Relaxed point defects in MgLiSiS (R-3m)

Each is one defect in a periodic cell, named by the atoms that it adds and removes. Nearby atoms may have rearranged, and its site needn't be the most stable one. Unless it was free, the lattice is the bulk crystal's, which may come from another functional.

One S vacancy (Li16Mg16S15Si16), relaxed in r2SCAN:
63
Lattice="1.9333 -10.0457 0 -9.6665 -3.3486 0 -19.333 -11.1619 -12.1322" pbc="T T T"
Si -17.403 -18.986 -11.772
Si -27.077 -15.617 -11.768
Si -21.263 -12.269 -11.768
Si -23.209 -22.315 -11.723
Si -25.127 -18.978 -11.719
Si -21.273 -18.975 -11.724
Si -23.197 -15.626 -11.715
Si -19.343 -15.625 -11.718
Mg -17.395 -19.121 -9.183
Mg -21.247 -18.99 -9.158
Mg -23.207 -15.61 -9.155
Mg -19.331 -15.622 -9.152
Mg -15.481 -15.631 -9.158
Mg -21.149 -12.214 -9.181
Mg -17.526 -12.202 -9.18
Mg -15.472 -8.935 -9.156
S -19.322 -17.89 -7.764
S -15.474 -17.886 -7.754
S -17.422 -14.494 -7.762
S -13.538 -14.509 -7.752
S -15.493 -11.15 -7.757
S -11.584 -11.142 -7.754
S -13.503 -7.81 -7.76
Li -17.404 -16.756 -6.902
Li -13.526 -16.754 -6.887
Li -15.487 -13.382 -6.902
Li -11.588 -13.395 -6.89
Li -19.335 -13.275 -6.889
Li -17.502 -10.104 -6.885
Li -13.528 -10.036 -6.897
Li -11.494 -6.761 -6.89
Li -15.462 -17.878 -5.265
Li -13.536 -14.511 -5.262
Li -9.669 -14.532 -5.271
Li -11.589 -11.154 -5.266
Li -7.751 -11.159 -5.272
Li -15.478 -11.148 -5.264
Li -13.518 -7.805 -5.263
Li -9.664 -7.815 -5.104
S -13.529 -16.745 -4.374
S -15.472 -13.393 -4.382
S -11.598 -13.397 -4.381
S -7.734 -13.396 -4.384
S -13.536 -10.044 -4.376
S -9.666 -10.048 -4.359
S -11.601 -6.697 -4.358
S -7.73 -6.699 -4.351
Mg -9.669 -12.285 -2.972
Mg -5.799 -12.278 -2.981
Mg -3.867 -8.929 -2.966
Mg -9.666 -5.568 -2.959
Mg -11.598 -15.621 -2.942
Mg -11.614 -8.941 -2.945
Mg -7.721 -8.947 -2.935
Mg -5.797 -5.577 -2.941
Si -5.793 -12.27 -0.416
Si -7.736 -8.921 -0.366
Si -3.868 -8.927 -0.398
Si -0.014 -8.922 -0.41
Si -9.67 -5.589 -0.4
Si -5.796 -5.582 -0.368
Si -1.937 -5.582 -0.383
Si -3.879 -2.233 -0.37
